Relaxed structures: I23 Bi12SiO20(100) on C2/c Nb2O5(111)

1 cell of Bi12SiO20(100) on 2 of Nb2O5(111), with [010] along [11-2]; the film is strained by +4.4% and −4.9% in the plane and +0.6% along its normal. The learned potential PET-MAD placed the film on the substrate, for up to three pairs of terminations. DFT then relaxed up to 6 Å on each side of the interface, with the rest of the substrate held and the rest of the film rigid, and the same atoms of each slab alone.

The interface (48 Bi, 48 Nb, 200 O and 4 Si atoms), relaxed in r2SCAN+rVV10:
300
Lattice="6.4449 7.3682 0 -7.2215 7.3682 0 0 0 53.76" pbc="T T F"
O -0.254 6.371 6.875
O -0.642 13.739 6.875
O -4.141 7.025 7.017
O 2.692 7.025 7.017
O -0.319 2.395 7.319
O -0.707 9.763 7.319
O 1.671 4.183 7.449
O 1.283 11.551 7.449
O -2.173 4.442 7.626
O -2.562 11.81 7.626
Nb -0.199 4.576 7.685
Nb -0.587 11.944 7.685
Nb -0.107 0.646 7.866
Nb -0.495 8.014 7.866
O -3.817 9.458 8.309
O 3.016 9.458 8.309
Nb -3.655 3.858 8.611
Nb 3.178 3.858 8.611
Nb -3.928 7.473 8.655
Nb 2.905 7.473 8.655
O -1.962 7.525 8.822
O 4.871 7.525 8.822
O -5.909 8.05 9.056
O 0.925 8.05 9.056
O -0.064 5.028 9.376
O -0.452 12.396 9.376
O -4.298 5.734 9.56
O 2.535 5.734 9.56
O 1.753 3.264 10.213
O 1.365 10.632 10.213
O -2.513 3.903 10.348
O -2.902 11.271 10.348
O -3.868 8.369 10.839
O 2.965 8.369 10.839
O -0.534 1.596 11.077
Nb 1.397 1.613 11.13
Nb 1.265 5.206 11.126
O -0.923 8.964 11.077
Nb 1.008 8.981 11.13
Nb 0.877 12.574 11.126
O -5.986 6.925 11.437
O 0.848 6.925 11.437
O -2.027 6.37 11.648
O 4.807 6.37 11.648
Nb -2.115 4.37 12.046
O -0.214 4.363 12.018
Nb -2.358 8.11 12.011
Nb 4.476 8.11 12.011
Nb -2.503 11.738 12.046
O -0.602 11.731 12.018
O -4.14 5.004 12.382
O 2.693 5.004 12.382
O 1.722 2.103 12.809
O 1.333 9.471 12.809
O -2.545 2.685 12.936
O -2.933 10.053 12.936
O -3.718 7.577 13.557
O 3.116 7.577 13.557
O -0.762 0.791 13.684
O -1.151 8.159 13.684
O -2.122 5.258 14.111
O -2.511 12.626 14.111
Nb -4.126 5.877 14.412
O 0.795 5.88 14.403
Nb 2.707 5.877 14.412
O 0.407 13.248 14.403
Nb -4.29 9.507 14.469
Nb 2.543 9.507 14.469
O 2.591 3.87 14.836
O 2.203 11.239 14.836
O -0.286 3.267 14.962
O -0.674 10.635 14.962
Nb -0.626 4.998 15.33
Nb -1.015 12.366 15.33
Nb -0.402 1.26 15.387
O -5.712 8.625 15.396
Nb -0.791 8.629 15.387
O 1.122 8.625 15.396
O -2.794 9.248 15.687
O 4.039 9.248 15.687
O -3.766 6.347 16.114
O 3.067 6.347 16.114
O -1.199 6.928 16.242
O 5.634 6.928 16.242
O -1.984 4.453 16.862
O -2.372 11.821 16.862
O 0.583 5.034 16.99
O 0.195 12.402 16.99
O -0.388 2.133 17.417
O -0.776 9.501 17.417
Nb -2.392 2.752 17.717
O -4.693 10.124 17.708
Nb -2.78 10.12 17.717
O 2.141 10.124 17.708
Nb -2.556 6.382 17.774
Nb 4.277 6.382 17.774
O -2.896 8.114 18.142
O 3.937 8.114 18.142
O -5.774 7.51 18.268
O 1.06 7.51 18.268
Nb 1.108 1.873 18.635
Nb 0.719 9.242 18.635
O -3.978 5.501 18.701
Nb 0.943 5.504 18.692
O 2.856 5.501 18.701
Nb 0.555 12.872 18.692
O -1.06 6.123 18.993
O -1.449 13.491 18.993
O -2.032 3.222 19.42
O -2.42 10.59 19.42
O 0.535 3.803 19.547
O 0.147 11.171 19.547
O -0.25 1.328 20.168
O -0.638 8.696 20.168
O -4.904 9.278 20.295
O 1.929 9.278 20.295
O -5.876 6.376 20.723
O 0.958 6.376 20.723
O -2.961 7.009 20.998
Nb -1.061 6.99 20.999
O 3.869 7.007 20.985
Nb 5.782 6.991 21
Nb -0.809 3.262 21.107
Nb -1.206 10.625 21.099
O -1.556 12.365 21.423
O -1.164 4.998 21.455
O -4.03 4.4 21.605
O 2.782 4.399 21.573
Nb 2.458 6.135 21.944
O -2.24 2.402 22.03
Nb -4.374 6.129 21.967
O -2.65 9.749 22.015
Nb 2.283 9.748 21.988
Nb -4.567 9.777 21.988
O 0.663 3.002 22.326
O 0.314 10.35 22.254
O -0.726 7.481 22.723
O 6.089 7.481 22.726
O -4.991 8.086 22.846
O 1.862 8.066 22.869
O 1.073 5.574 23.497
O 0.716 12.983 23.48
O -3.174 6.235 23.61
O 3.637 6.21 23.563
O -1.504 11.279 24.026
O 2.706 3.281 24.061
O 2.299 10.621 24.071
Nb 0.437 7.524 24.347
Nb -6.352 7.559 24.331
Nb 0.442 11.277 24.38
O -1.129 3.88 24.483
Nb 0.845 3.923 24.473
O 0.163 9.249 24.805
O 0.61 1.913 24.913
O 4.031 8.714 24.942
O -2.894 8.704 24.985
Nb -2.801 10.615 25.108
Nb 3.949 6.875 25.239
Nb -2.641 3.297 25.348
Nb -2.897 6.825 25.32
O -0.949 6.742 25.369
O -1.302 14.117 25.402
O -4.938 7.176 25.544
O 1.886 7.066 25.642
O 3.813 4.893 25.936
O -3.235 4.989 26.049
O 0.408 11.717 26.074
O 1.05 4.462 26.17
O -1.941 10.225 26.82
O -2.398 2.771 27.142
O 4.001 7.195 27.364
Bi -0.771 1.195 27.606
O -3.04 7.096 27.56
Bi -5.263 6.205 27.703
Bi 1.6 6.291 27.69
Bi -4.612 9.916 27.905
O 1.257 8.634 28.122
Bi -2.248 12.394 28.128
O -0.391 6.657 28.157
Bi -0.934 9.043 28.383
O -5.532 8.241 28.603
O -0.917 13.918 28.641
Bi -2.042 5.598 28.811
O 1.234 3.753 28.898
O -0.516 11.152 28.961
Bi 2.65 9.709 29.269
O -1.322 1.864 29.537
O -4.575 5.478 29.679
O -3.355 9.938 29.734
O 4.046 5.175 30.177
O -2.203 6.917 30.51
Bi 0.559 2.888 30.732
O 2.849 8.088 30.677
Bi 0.092 12.012 30.829
Si -3.305 11.093 30.94
O -0.418 4.672 31.023
Bi -4.175 7.415 31.028
O 1.052 10.159 31.005
Bi 4.822 7.417 31.055
O 2.566 3.677 31.858
O -1.998 10.872 31.891
O -1.351 1.816 32.331
O -4.478 5.65 32.292
Bi 1.702 6.164 32.679
Bi -1.033 8.591 32.679
Bi -1.702 4.88 32.765
Bi 2.37 9.88 32.769
O 3.826 6.627 32.884
O -3.158 8.129 32.882
O -5.755 8.483 33.38
O -0.79 13.638 33.374
O -0.648 6.524 33.462
O 1.315 8.235 33.465
O -0.218 3.708 33.944
O 0.883 11.051 33.942
Bi -0.506 1.503 34.192
Bi -5.265 5.889 34.192
Bi -4.192 9.596 34.169
Bi -2.354 12.527 34.163
O 2.108 5.47 34.612
O -1.434 9.288 34.612
O -2.873 5.037 34.992
O 3.551 9.725 34.998
O 4.643 6.618 35.799
O -3.97 8.138 35.803
Bi 0.407 4.667 35.864
Bi 0.269 10.092 35.865
Si -2.889 3.698 35.96
O 1.364 2.81 36.078
Bi -2.035 7.367 36.103
Bi 2.709 7.39 36.098
O -0.692 11.949 36.075
O -1.562 3.653 36.93
O 2.229 11.115 36.93
O 2.291 5.613 37.311
O -1.619 9.148 37.313
Bi -0.645 1.223 37.745
Bi -5.131 6.164 37.745
Bi -4.463 9.88 37.835
Bi -2.09 12.248 37.831
O -3.007 6.627 37.95
O 3.675 8.129 37.949
O -0.402 6.27 38.44
O 1.078 8.483 38.447
O -5.518 8.235 38.531
O -1.037 13.892 38.529
O 1.271 3.683 39.008
O -0.606 11.077 39.01
Bi -1.966 5.159 39.23
Bi 2.642 9.596 39.235
Bi 1.568 5.889 39.258
Bi -0.894 8.871 39.259
O -1.046 1.919 39.678
O -4.725 5.47 39.678
O 3.96 5.037 40.058
O -3.282 9.725 40.064
Bi 0.657 2.724 40.931
O -2.19 6.618 40.865
O 2.863 8.138 40.869
Bi 0.018 12.035 40.93
Si -3.277 11.066 41.026
O -0.303 4.581 41.142
O 0.976 10.178 41.145
Bi -4.124 7.39 41.164
Bi 4.798 7.367 41.169
O 2.601 3.821 41.988
O -1.94 10.95 41.997
O -1.221 1.756 42.425
O -4.55 5.637 42.424
Bi 1.75 5.966 42.809
O 3.79 6.384 42.824
O -3.121 8.378 42.823
Bi -1.084 8.806 42.802
Bi -1.711 4.869 42.865
Bi 2.388 9.901 42.868
O -5.681 8.371 43.545
O -0.866 13.752 43.531
O -0.977 6.674 43.738
O 1.653 8.1 43.745
O -0.167 3.868 44.087
O 0.847 10.899 44.089
Bi -0.446 1.397 44.397
Bi -5.329 6.003 44.395
Bi -4.203 9.527 44.48
Bi -2.342 12.599 44.469
O 2.052 5.635 44.888
O -1.381 9.13 44.883
O 3.457 9.716 45.048
O -2.776 5.046 45.054
O 4.468 7.033 45.549
O -3.783 7.736 45.566
Bi -1.849 7.085 45.714
Bi 2.533 7.675 45.715
O 1.327 2.476 45.966
Si -2.881 3.696 46.026
O -0.656 12.281 45.962
Bi 0.419 4.293 46.12
Bi 0.256 10.468 46.115
O -1.506 3.578 46.86
O 2.184 11.177 46.852

The strained slab of I23 Bi12SiO20(100) alone (48 Bi, 80 O and 4 Si atoms), relaxed in r2SCAN+rVV10:
132
Lattice="6.4449 7.3682 0 -7.2215 7.3682 0 0 0 33.6" pbc="T T F"
O 2.917 4.934 7.016
O -2.266 9.818 7.005
Bi -4.523 9.987 7.419
Bi -2.046 12.141 7.435
Bi -0.772 1.042 7.534
Bi -5.008 6.354 7.532
O -0.282 6.185 7.947
O -2.987 6.909 7.925
O 3.659 7.847 7.916
O 0.935 8.507 7.991
O -5.579 8.238 8.243
O -0.965 13.889 8.225
Bi 1.78 5.918 8.516
Bi -1.151 8.829 8.512
O 1.235 3.722 8.673
O -0.573 11.015 8.673
Bi -1.863 5.293 8.877
Bi 2.515 9.443 8.876
O -1.028 1.945 9.379
O -4.753 5.438 9.371
O 4.244 4.97 9.501
O -3.562 9.791 9.493
Bi 0.706 2.809 10.536
Si -3.274 11.062 10.507
Bi -0.036 11.936 10.534
O -2.134 6.566 10.607
O 2.808 8.183 10.61
O -0.328 4.599 10.807
Bi -4.105 7.319 10.79
Bi 4.777 7.431 10.791
O 1.001 10.151 10.813
O 2.657 3.965 11.471
O -1.991 10.791 11.48
O -4.516 5.617 12.048
O -1.254 1.763 12.051
Bi 1.705 6.16 12.441
Bi -1.03 8.587 12.441
Bi -1.699 4.875 12.527
Bi 2.373 9.876 12.531
O 3.829 6.623 12.646
O -3.155 8.125 12.645
O -5.752 8.479 13.143
O -0.787 13.634 13.136
O -0.646 6.52 13.225
O 1.318 8.231 13.227
O -0.215 3.704 13.706
O 0.886 11.047 13.704
Bi -4.189 9.591 13.931
Bi -2.351 12.523 13.926
Bi -0.503 1.498 13.955
Bi -5.262 5.885 13.954
O 2.111 5.465 14.374
O -1.431 9.283 14.374
O -2.87 5.033 14.754
O 3.554 9.721 14.76
Bi 0.409 4.662 15.626
O 4.645 6.614 15.561
O -3.967 8.134 15.565
Bi 0.271 10.088 15.627
Si -2.886 3.694 15.722
O 1.367 2.805 15.841
O -0.689 11.945 15.838
Bi -2.032 7.362 15.865
Bi 2.711 7.386 15.86
O -1.559 3.649 16.692
O 2.231 11.11 16.692
O 2.294 5.609 17.073
O -1.616 9.143 17.075
Bi -0.642 1.219 17.507
Bi -5.129 6.16 17.507
Bi -4.46 9.876 17.598
Bi -2.088 12.243 17.593
O -3.005 6.623 17.712
O 3.678 8.125 17.711
O -0.399 6.265 18.202
O 1.081 8.479 18.209
O -5.515 8.231 18.293
O -1.034 13.888 18.291
O 1.274 3.678 18.77
O -0.603 11.072 18.773
Bi -1.963 5.155 18.992
Bi 1.571 5.885 19.021
Bi -0.892 8.866 19.021
Bi 2.644 9.591 18.998
O -1.043 1.915 19.44
O -4.723 5.465 19.44
O 3.963 5.033 19.82
O -3.279 9.721 19.826
O -2.188 6.614 20.628
O 2.866 8.134 20.631
Bi 0.66 2.72 20.693
Bi 0.021 12.03 20.692
Si -3.274 11.062 20.788
O -0.301 4.577 20.904
Bi -4.122 7.386 20.926
Bi 4.801 7.362 20.931
O 0.979 10.174 20.907
O 2.604 3.817 21.75
O -1.937 10.946 21.759
O -1.218 1.752 22.187
O -4.547 5.633 22.186
Bi -1.708 4.864 22.628
Bi 1.752 5.962 22.571
O 3.793 6.379 22.586
O -3.119 8.373 22.585
Bi -1.081 8.801 22.564
Bi 2.391 9.896 22.63
O -5.678 8.366 23.308
O -0.864 13.747 23.293
O -0.974 6.669 23.5
O 1.655 8.095 23.507
O -0.164 3.864 23.849
O 0.849 10.895 23.851
Bi -0.443 1.393 24.159
Bi -5.326 5.999 24.157
Bi -4.2 9.523 24.242
Bi -2.34 12.594 24.231
O -1.379 9.125 24.645
O 2.054 5.63 24.65
O -2.774 5.041 24.816
O 3.459 9.711 24.811
O 4.471 7.029 25.311
O -3.78 7.731 25.328
Bi -1.846 7.081 25.476
Bi 2.536 7.67 25.477
O 1.33 2.472 25.728
O -0.654 12.277 25.724
Si -2.878 3.691 25.788
Bi 0.422 4.288 25.882
Bi 0.258 10.464 25.878
O -1.504 3.574 26.622
O 2.186 11.172 26.614

The interface (48 Bi, 48 Nb, 200 O and 4 Si atoms), relaxed in r2SCAN+rVV10:
300
Lattice="6.4449 7.3682 0 -7.2215 7.3682 0 0 0 53.76" pbc="T T F"
O -0.254 6.371 6.836
O -0.642 13.739 6.836
O -4.141 7.025 6.978
O 2.692 7.025 6.978
O -0.319 2.395 7.279
O -0.707 9.763 7.279
O 1.671 4.183 7.41
O 1.283 11.551 7.41
O -2.173 4.442 7.586
Nb -0.199 4.576 7.646
O -2.562 11.81 7.586
Nb -0.587 11.944 7.646
Nb -0.107 0.646 7.826
Nb -0.495 8.014 7.826
O -3.817 9.458 8.27
O 3.016 9.458 8.27
Nb -3.655 3.858 8.572
Nb 3.178 3.858 8.572
Nb -3.928 7.473 8.616
Nb 2.905 7.473 8.616
O -1.962 7.525 8.782
O 4.871 7.525 8.782
O -5.909 8.05 9.016
O 0.925 8.05 9.016
O -0.064 5.028 9.336
O -0.452 12.396 9.336
O -4.298 5.734 9.521
O 2.535 5.734 9.521
O 1.753 3.264 10.173
O 1.365 10.632 10.173
O -2.513 3.903 10.309
O -2.902 11.271 10.309
O -3.868 8.369 10.8
O 2.965 8.369 10.8
O -0.534 1.596 11.038
O -0.923 8.964 11.038
Nb 1.397 1.613 11.09
Nb 1.265 5.206 11.087
Nb 1.008 8.981 11.09
Nb 0.877 12.574 11.087
O -5.986 6.925 11.397
O 0.848 6.925 11.397
O -2.027 6.37 11.608
O 4.807 6.37 11.608
Nb -2.115 4.37 12.007
O -0.214 4.363 11.978
Nb -2.358 8.11 11.972
Nb 4.476 8.11 11.972
Nb -2.503 11.738 12.007
O -0.602 11.731 11.978
O -4.14 5.004 12.342
O 2.693 5.004 12.342
O 1.722 2.103 12.769
O 1.333 9.471 12.769
O -2.545 2.685 12.897
O -2.933 10.053 12.897
O -3.718 7.577 13.517
O 3.116 7.577 13.517
O -0.762 0.791 13.645
O -1.151 8.159 13.645
O -2.122 5.258 14.072
O -2.511 12.626 14.072
Nb -4.126 5.877 14.372
O 0.795 5.88 14.363
Nb 2.707 5.877 14.372
Nb -4.29 9.507 14.429
Nb 2.543 9.507 14.429
O 0.407 13.248 14.363
O 2.591 3.87 14.797
O 2.203 11.239 14.797
O -0.286 3.267 14.923
O -0.674 10.635 14.923
Nb -0.402 1.26 15.347
Nb -0.626 4.998 15.29
Nb -0.791 8.629 15.347
Nb -1.015 12.366 15.29
O -5.712 8.625 15.356
O 1.122 8.625 15.356
O -2.794 9.248 15.648
O 4.039 9.248 15.648
O -3.766 6.347 16.075
O 3.067 6.347 16.075
O -1.199 6.928 16.203
O 5.634 6.928 16.203
O -1.984 4.453 16.823
O -2.372 11.821 16.823
O 0.583 5.034 16.95
O 0.195 12.402 16.95
O -0.388 2.133 17.377
O -0.776 9.501 17.377
Nb -2.392 2.752 17.678
Nb -2.556 6.382 17.735
Nb 4.277 6.382 17.735
O -4.693 10.124 17.669
Nb -2.78 10.12 17.678
O 2.141 10.124 17.669
O -2.896 8.114 18.103
O 3.937 8.114 18.103
O -5.774 7.51 18.228
O 1.06 7.51 18.228
Nb 1.108 1.873 18.596
Nb 0.719 9.242 18.596
O -3.978 5.501 18.662
Nb 0.943 5.504 18.653
O 2.856 5.501 18.662
Nb 0.555 12.872 18.653
O -1.06 6.123 18.953
O -1.449 13.491 18.953
O -2.032 3.222 19.38
O -2.42 10.59 19.38
O 0.535 3.803 19.508
O 0.147 11.171 19.508
O -0.25 1.328 20.128
O -0.638 8.696 20.128
O -4.904 9.278 20.256
O 1.929 9.278 20.256
O -5.876 6.376 20.683
O 0.958 6.376 20.683
O -2.961 7.008 20.874
Nb -1.044 6.989 20.964
O 3.87 7.014 21.018
Nb 5.761 6.994 20.974
Nb -0.815 3.264 21.062
Nb -1.191 10.622 21.075
O -1.165 5.002 21.421
O -1.54 12.362 21.393
O -4.053 4.397 21.574
O 2.802 4.435 21.59
Nb -4.363 6.159 21.856
Nb -4.595 9.746 21.945
Nb 2.285 9.76 21.944
O -2.234 2.393 22.005
Nb 2.424 6.141 21.977
O -2.649 9.802 21.995
O 0.683 2.999 22.234
O 0.314 10.367 22.296
O 6.124 7.431 22.712
O -0.706 7.519 22.67
O -4.964 8.067 22.777
O 1.843 8.102 22.834
O -3.075 6.259 23.372
O 1.098 5.603 23.481
O 0.769 12.96 23.531
O 3.667 6.333 23.659
O 2.721 3.306 23.985
O 2.383 10.557 24.099
O -1.42 11.289 24.15
Nb 0.434 7.544 24.347
O -1.161 3.879 24.365
Nb -6.426 7.506 24.376
Nb 0.528 11.274 24.419
Nb 0.816 3.912 24.48
O -2.649 8.743 24.7
O 0.585 1.914 24.76
O 0.192 9.274 24.94
Nb -2.892 10.572 24.966
Nb -2.899 6.865 25.061
O -0.952 6.673 25.267
Nb -2.545 3.273 25.36
Nb 3.758 6.826 25.413
O 1.908 7.163 25.497
O -4.863 7.319 25.47
O 4.07 8.794 25.543
O 5.925 6.834 25.566
O -3.349 5.083 25.703
O 3.983 4.872 25.914
O 1.079 4.359 26.124
O 0.569 11.672 26.183
O -2.661 10.005 26.936
O -2.82 7.255 27.192
O -2.296 3.628 27.327
O 3.617 6.611 27.539
Bi -3.853 5.081 27.887
Bi -6.081 7.737 27.905
Si -2.884 8.703 27.895
Bi -2.066 12.566 27.865
Bi 0.135 9.776 27.963
O 0.311 2.221 28.116
O 0.985 7.911 28.179
O -4.287 8.832 28.721
O -1.672 8.752 28.996
O 2.03 10.529 28.963
O 5.71 7.025 29.072
Bi -1.365 2.56 29.348
Bi 1.936 3.891 29.307
Bi 2.721 7.622 29.34
Bi -0.59 6.305 29.358
O -3.045 11.838 29.642
O -2.817 5.607 29.787
O -0.252 4.189 30.041
O -5.473 6.54 29.995
O -0.4 11.084 29.982
O 1.616 5.985 30.066
O 0.006 1.48 30.871
Bi -3.704 7.245 30.914
O 1.286 8.793 30.869
Bi -2.133 10.323 30.939
Bi 1.558 10.865 31.005
Bi -0.952 14.125 31.07
O 2.38 3.267 31.305
O -1.014 6.943 31.349
O -2.586 2.812 31.809
O 3.942 7.434 31.863
O -3.624 5.9 32.593
O -2.233 11.748 32.589
Bi 0.752 2.429 32.653
Bi 0.614 7.854 32.655
Si 3.902 8.828 32.75
Bi -1.689 5.129 32.892
Bi 3.054 5.152 32.888
O -5.512 7.94 32.868
O -0.346 9.711 32.865
O -1.216 1.415 33.72
O 2.574 8.877 33.72
O 2.637 3.375 34.101
O -1.273 6.909 34.103
Bi 1.659 11.294 34.535
Bi -1.076 13.722 34.535
Bi -4.117 7.642 34.625
Bi -1.745 10.01 34.621
O -2.662 4.389 34.74
O 4.021 5.891 34.739
O -0.056 4.032 35.23
O 1.424 6.245 35.236
O -5.172 5.997 35.321
O -0.691 11.654 35.319
O -5.605 8.813 35.798
O -0.26 8.839 35.8
Bi -1.62 2.921 36.02
Bi 1.914 3.651 36.048
Bi -0.549 6.633 36.048
Bi 2.987 7.358 36.025
O 5.745 7.05 36.468
O 2.065 10.6 36.468
O -2.916 10.167 36.848
O -2.936 7.487 36.854
O -1.845 4.38 37.655
O 3.209 5.9 37.659
Bi -6.219 7.854 37.721
Bi 0.364 9.797 37.72
Si -2.932 8.828 37.816
O 0.042 2.343 37.931
O 1.322 7.94 37.935
Bi -3.779 5.152 37.954
Bi -2.078 12.497 37.959
O -1.604 8.783 38.786
O -4.259 8.877 38.786
O 5.56 6.909 39.169
O 2.249 10.744 39.167
Bi 2.048 3.926 39.601
Bi -0.687 6.353 39.601
Bi -1.356 2.642 39.687
Bi 2.716 7.642 39.691
O -2.812 5.891 39.805
O -3.05 11.757 39.806
O -5.409 6.245 40.303
O -0.444 11.4 40.296
O -0.303 4.286 40.385
O 1.661 5.997 40.387
O 0.128 1.47 40.867
O 1.229 8.813 40.864
Bi -3.846 7.358 41.092
Bi -2.008 10.289 41.086
Bi 1.526 11.019 41.115
Bi -0.937 14.001 41.115
O 2.438 3.172 41.52
O -1.085 7.093 41.522
O -2.53 2.803 41.893
O 3.899 7.518 41.917
O -3.607 5.956 42.746
O -2.239 11.709 42.73
Bi 0.762 2.449 42.766
Bi 0.619 7.825 42.764
Bi -1.716 5.098 42.925
Bi 3.091 5.193 42.897
Si 3.876 8.853 42.873
O -5.525 7.929 43.019
O -0.358 9.691 43.016
O 2.55 8.861 43.839
O -1.293 1.519 43.917
O 2.442 3.565 44.228
O -1.053 6.715 44.256
O -2.555 4.217 44.71
O 3.87 6.085 44.689
Bi -4.351 7.691 44.8
Bi -1.541 9.889 44.791
Bi 1.742 11.239 45.191
Bi -1.195 13.7 45.245
O -5.096 5.981 45.662
O -0.848 11.611 45.672
O -0.077 8.734 45.824
O -5.805 8.901 45.799
Bi -1.647 2.752 45.985
O -0.096 4.184 46.016
Bi 3.027 7.525 46.036
Bi 1.915 3.585 46.234
O 1.496 6.114 46.26
Bi -0.543 6.681 46.271
O 2.8 10.538 46.828
O 4.934 6.951 46.907

The strained slab of I23 Bi12SiO20(100) alone (48 Bi, 80 O and 4 Si atoms), relaxed in r2SCAN+rVV10:
132
Lattice="6.4449 7.3682 0 -7.2215 7.3682 0 0 0 33.6" pbc="T T F"
O -2.996 7.411 6.917
O -2.82 10.225 6.918
Bi -3.43 5.279 7.549
O -1.579 4.443 7.62
O 2.983 5.826 7.62
Bi -2.387 12.358 7.551
Si -2.909 8.818 7.714
Bi -6.028 7.762 7.893
Bi 0.209 9.872 7.89
O 0.373 2.269 7.964
O 1.03 7.997 7.965
O 5.662 6.951 8.719
O -1.585 8.78 8.72
O -4.233 8.855 8.721
O 2.185 10.684 8.716
Bi -1.336 2.749 9.117
Bi 2.739 7.52 9.118
Bi 1.999 3.966 9.249
Bi -0.596 6.303 9.251
O -2.926 5.836 9.536
O -2.895 11.8 9.535
O -5.538 6.664 9.776
O -0.282 10.973 9.771
O -0.228 4.232 10.099
O 1.632 6.035 10.1
O -0.001 1.469 10.672
O 1.402 8.801 10.672
Bi -3.796 7.373 10.807
Bi -2.022 10.263 10.804
Bi 1.734 10.881 10.779
Bi -1.11 14.127 10.782
O 2.48 3.271 11.221
O -1.078 6.997 11.224
O -2.562 2.821 11.632
O 3.96 7.454 11.636
O -3.606 5.894 12.403
O -2.215 11.743 12.4
Bi 0.771 2.423 12.464
Bi 0.633 7.849 12.466
Si 3.92 8.823 12.56
Bi -1.671 5.123 12.703
Bi 3.073 5.146 12.698
O -5.493 7.934 12.679
O -0.327 9.706 12.676
O -1.198 1.41 13.531
O 2.593 8.871 13.53
O 2.656 3.37 13.912
O -1.254 6.904 13.914
Bi 1.678 11.289 14.345
Bi -1.057 13.716 14.346
Bi -4.099 7.637 14.436
Bi -1.726 10.004 14.432
O 4.039 5.885 14.549
O -2.643 4.384 14.551
O -0.038 4.026 15.041
O 1.442 6.24 15.047
O -5.154 5.992 15.132
O -0.672 11.649 15.129
O -5.586 8.807 15.609
O -0.242 8.833 15.611
Bi -1.601 2.916 15.83
Bi 3.006 7.352 15.836
Bi 1.933 3.645 15.859
Bi -0.53 6.627 15.859
O 5.763 7.044 16.279
O 2.084 10.595 16.279
O -2.918 7.482 16.664
O -2.897 10.162 16.659
O -1.826 4.375 17.466
O 3.227 5.894 17.47
Bi -6.2 7.849 17.532
Bi 0.383 9.791 17.53
Si -2.913 8.823 17.627
O 0.061 2.338 17.742
O 1.34 7.934 17.745
Bi -3.76 5.146 17.765
Bi -2.059 12.492 17.769
O -1.586 8.778 18.597
O -4.24 8.871 18.597
O 5.579 6.904 18.98
O 2.267 10.738 18.978
Bi 2.066 3.92 19.412
Bi -0.669 6.348 19.412
Bi -1.338 2.636 19.498
Bi 2.735 7.637 19.502
O -2.794 5.886 19.616
O -3.031 11.752 19.617
O -5.391 6.24 20.113
O -0.426 11.394 20.107
O -0.284 4.281 20.196
O 1.679 5.992 20.198
O 0.147 1.465 20.677
O 1.247 8.807 20.675
Bi -3.827 7.352 20.902
Bi -1.99 10.284 20.896
Bi 1.544 11.014 20.925
Bi -0.918 13.996 20.925
O 2.456 3.167 21.331
O -1.067 7.088 21.333
O -2.511 2.797 21.704
O 3.918 7.512 21.728
O -2.221 11.704 22.541
Bi 0.781 2.443 22.577
O -3.588 5.951 22.557
Bi 0.637 7.82 22.575
Bi -1.697 5.092 22.735
Bi 3.109 5.188 22.707
Si 3.895 8.848 22.683
O -5.506 7.924 22.829
O -0.339 9.686 22.827
O 2.569 8.856 23.65
O -1.274 1.514 23.728
O 2.461 3.559 24.038
O -1.034 6.71 24.066
O -2.536 4.212 24.521
O 3.888 6.079 24.5
Bi -4.332 7.686 24.61
Bi -1.523 9.883 24.601
Bi 1.76 11.233 25.002
Bi -1.177 13.695 25.055
O -5.077 5.975 25.472
O -0.83 11.606 25.482
O -0.059 8.729 25.635
O -5.786 8.895 25.61
Bi -1.629 2.747 25.796
O -0.077 4.178 25.826
Bi 3.045 7.519 25.846
Bi 1.934 3.579 26.044
O 1.514 6.109 26.071
Bi -0.525 6.676 26.081
O 2.819 10.533 26.638
O 4.952 6.945 26.718
